Relaxed point defects in V3P2O8 (Pca21)

Each is one defect in a periodic cell, named by the atoms that it adds and removes. Nearby atoms may have rearranged, and its site needn't be the most stable one. Unless it was free, the lattice is the bulk crystal's, which may come from another functional.

One V vacancy (O64P16V23, net moment 25 μB), relaxed in r2SCAN+U:
103
Lattice="-9.6077 -6.0214 0 19.2154 0 0 9.6077 12.0427 10.3784" pbc="T T T"
V -3.608 -4.524 0.001
V 6.008 -4.513 0.006
V 1.197 -1.507 0.007
O -5.145 -3.055 0.417
O -0.278 -3.015 0.467
O 4.516 -3.009 0.46
O 9.242 -3.01 0.488
P 17.6 -0.107 0.992
P 3.182 0.103 0.98
P 12.795 0.067 0.951
O -0.091 -0.142 1.073
P 8.006 -0.063 1.052
O 4.704 0.119 1.056
O 14.333 0.152 1.091
O 9.486 0.002 1.247
O 2.552 -1.182 1.677
O 7.269 1.207 1.698
O 12.112 1.244 1.75
O 16.972 1.174 1.691
O -2.278 -1.265 1.76
O 7.307 -1.231 1.79
O 12.233 -1.145 1.777
O 2.527 1.255 1.767
V -6.133 -2.978 2.289
V -1.297 -3.034 2.348
V 3.498 -3.033 2.325
V 8.31 -2.982 2.314
V 10.791 0.02 2.779
V 15.515 -0.04 2.843
V 1.105 0.037 2.857
V 5.882 -0.033 2.851
O 0.138 -1.785 3.438
O 9.765 -1.726 3.428
O 4.899 1.771 3.419
O 14.535 1.755 3.434
O -4.672 -1.828 3.518
O 4.935 -1.838 3.527
O 9.78 1.794 3.546
O 0.146 1.85 3.512
O 7.094 2.865 4.132
O 16.721 2.873 4.126
O 11.93 3.134 4.137
O 2.322 3.154 4.117
P 5.569 2.907 4.204
P 15.197 2.903 4.21
P 10.407 3.092 4.219
P 20.012 3.131 4.196
O -2.666 -0.001 4.727
O 2.112 -0.01 4.737
O 6.914 0.003 4.718
O 11.709 0.002 4.697
V -1.189 1.509 5.189
V 8.394 1.504 5.193
V 3.602 4.533 5.189
V 13.209 4.509 5.206
O 0.293 3.011 5.645
O 5.069 3.024 5.654
O 9.904 2.994 5.675
O 14.699 3.012 5.661
O 4.915 5.898 6.248
P 6.44 5.918 6.176
P 16.027 5.912 6.171
P 11.222 6.113 6.189
P 20.814 6.148 6.151
O 19.292 6.153 6.234
O 14.504 5.88 6.256
O 9.696 6.149 6.273
O 2.239 4.872 6.849
O 11.839 4.818 6.869
O 16.708 4.766 6.936
O 7.089 7.189 6.872
O 16.656 7.2 6.854
O 21.464 7.321 6.903
O 7.104 4.772 6.957
O 11.896 7.262 6.955
V 1.294 3.016 7.525
V 6.101 3.009 7.535
V 15.729 2.998 7.53
V 10.826 3.034 7.594
V 3.69 6.076 8.028
V 8.539 5.946 8.091
V 13.31 6.035 8.068
V 18.115 6.004 8.054
O 9.408 4.162 8.59
O 14.296 4.23 8.582
O 4.661 4.267 8.607
O 9.459 7.775 8.6
O 19.105 7.792 8.642
O -0.146 4.189 8.716
O 4.73 7.812 8.681
O 14.266 7.854 8.703
O 21.728 9.041 9.141
O 7.297 8.898 9.326
O 16.898 8.883 9.284
P 23.21 9.09 9.327
O 12.096 9.177 9.31
P 8.818 8.924 9.401
P 18.436 8.964 9.428
P 13.62 9.135 9.389
O 2.673 6.02 9.914
O 17.095 6.018 9.923
O 12.377 6.062 9.89
O 7.547 6.046 9.958
